Tetragonal ZnHg4Se5 from first principles

This crystal was modelled from BeHg4Se5 (I-4; itself a constructed crystal) by replacing Be by Zn.

How was it computed?
r2SCAN: meta-GGA DFT (our DFT code), gave the structure
HSE06: hybrid DFT (our DFT code), relaxed for itself
PBEsol: plane-wave DFT (our DFT code), relaxed for itself
HISS+SOC: hybrid DFT (our DFT code), relaxed for itself

Computing times, on virtual CPUs of a shared AMD EPYC server
Method | k-points | One run
r2SCAN (our DFT code) | 5×5×5 | 1.8 min on 1 CPU
PBEsol (our DFT code) | 5×5×5 | 52 s on 1 CPU
r2SCAN+D4 (VASP) | 5×5×5 | not given
HSE06 (our DFT code) | 3×3×3 | 70 s on 2 CPUs
HISS+SOC (our DFT code) | 3×3×3 | 2.8 min on 8 CPUs
One run is the wall time to compute the 10-atom cell from scratch, at fixed geometry with those k-points, plus any analysis of its bands, orbitals and charges, which differs between methods. Semilocal runs correct the energies, forces and stresses of HSE06 (our DFT code) and HISS+SOC (our DFT code) for a coarse k-mesh, and a single run's time leaves them out.

HISS is a doubly range-separated hybrid on PBE, with exact exchange only at middle range. The HSE06 k-mesh is coarse, which can put its gap about 0.1 eV off.

Where are the atoms?
Tetragonal, I-4 (No. 82), with a = 9.594 Å, c = 6.084 Å
Zn 2a (0, 0, 0)
Se 2d (1/2, 0, 1/4), 8g (0.310, 0.408, 0.270)
Hg 8g (0.400, 0.206, 0.001)

Zn has 4 Se at 2.46 Å; Hg has 4 Se at 2.67 to 2.69 Å.

What does the calculation predict?
Band gap (eV): r2SCAN gives 0.00, HSE06 gives 0.24, PBEsol gives 0.00, HISS+SOC gives 0.50
Formation energy (eV/atom): r2SCAN gives −0.368, HSE06 gives −0.422, PBEsol gives −0.296
Volume per atom (Å³): r2SCAN gives 28.00, HSE06 gives 28.03, PBEsol gives 27.37, HISS+SOC gives 27.20
Bulk modulus (GPa): PBEsol gives 54
Harmonic-mean electron mass (m_e): HISS+SOC gives 0.044
Harmonic-mean hole mass (m_e): HISS+SOC gives 0.10
Shear modulus (GPa): PBEsol gives 17
Debye temperature from elasticity (K): PBEsol gives 163
Highest TO phonon at Γ (cm⁻¹): r2SCAN gives 199, PBEsol gives 202

It has no band gap in r2SCAN.

What is known of its stability?
At 0 K, r2SCAN finds no imaginary vibration at the zone centre.